Relaxed point defects in ZrCu4Si2 (P42/mnm)

Each is one defect in a periodic cell, named by the atoms that it adds and removes. Nearby atoms may have rearranged, and its site needn't be the most stable one. Unless it was free, the lattice is the bulk crystal's, which may come from another functional.

One interstitial H atom (Cu32HSi16Zr8), relaxed in r2SCAN with the lattice free:
57
Lattice="-7.0509 -7.0611 0 -7.0493 7.0596 0 7.0501 0.0008 -7.5661" pbc="T T T"
Cu -1.098 -4.187 -5.675
Cu -5.942 -2.868 -5.677
Cu 1.101 -2.865 -5.681
Si -2.01 -2.024 -5.673
Cu -4.174 -1.099 -5.675
Cu 2.881 -1.095 -5.675
Zr -7.046 0.006 -5.679
Zr 0.013 0.014 -5.678
Cu -2.863 1.113 -5.686
Cu 4.181 1.11 -5.68
Si -5.033 2.024 -5.68
Si 2.023 2.029 -5.677
Cu -1.09 2.881 -5.672
Si -2.003 5.05 -5.678
Zr -3.517 -3.523 -3.78
Cu -7.693 -2.414 -3.787
Cu -0.643 -2.414 -3.789
Si -5.527 -1.509 -3.789
Si 1.523 -1.508 -3.787
Cu -9.466 -0.651 -3.786
Cu -2.416 -0.65 -3.79
Cu -4.622 0.662 -3.789
Cu 2.428 0.662 -3.787
Si -8.561 1.514 -3.79
Si -1.511 1.515 -3.785
Cu -6.392 2.43 -3.789
Cu 0.659 2.431 -3.787
Zr -3.516 3.537 -3.795
Si -5.034 -5.037 -1.896
Cu -5.949 -2.866 -1.895
Si -9.06 -2.025 -1.903
Si -2.004 -2.01 -1.898
Cu -11.224 -1.1 -1.901
Cu -4.169 -1.096 -1.9
Zr -7.037 0.013 -1.897
Zr 0.004 0.007 -1.897
Cu -9.913 1.112 -1.89
Cu -2.87 1.109 -1.896
Si -5.027 2.029 -1.899
Cu -8.14 2.88 -1.903
Cu -1.097 2.874 -1.901
Cu -5.941 4.193 -1.899
Cu -6.394 -4.643 -0.005
Zr -10.569 -3.527 -0.005
Zr -3.543 -3.503 -0.005
Cu -7.702 -2.451 -0.005
Si -12.584 -1.514 -0.005
Si -5.509 -1.522 -0.005
Cu -9.516 -0.669 -0.005
Cu -2.418 -0.648 -0.005
H -7.778 -0.009 -0.005
Cu -11.681 0.658 -0.005
Cu -4.631 0.661 -0.005
Si -1.51 1.517 -0.005
Si -8.589 1.599 -0.005
Cu -6.385 2.453 -0.005
Cu -7.7 4.648 -0.005
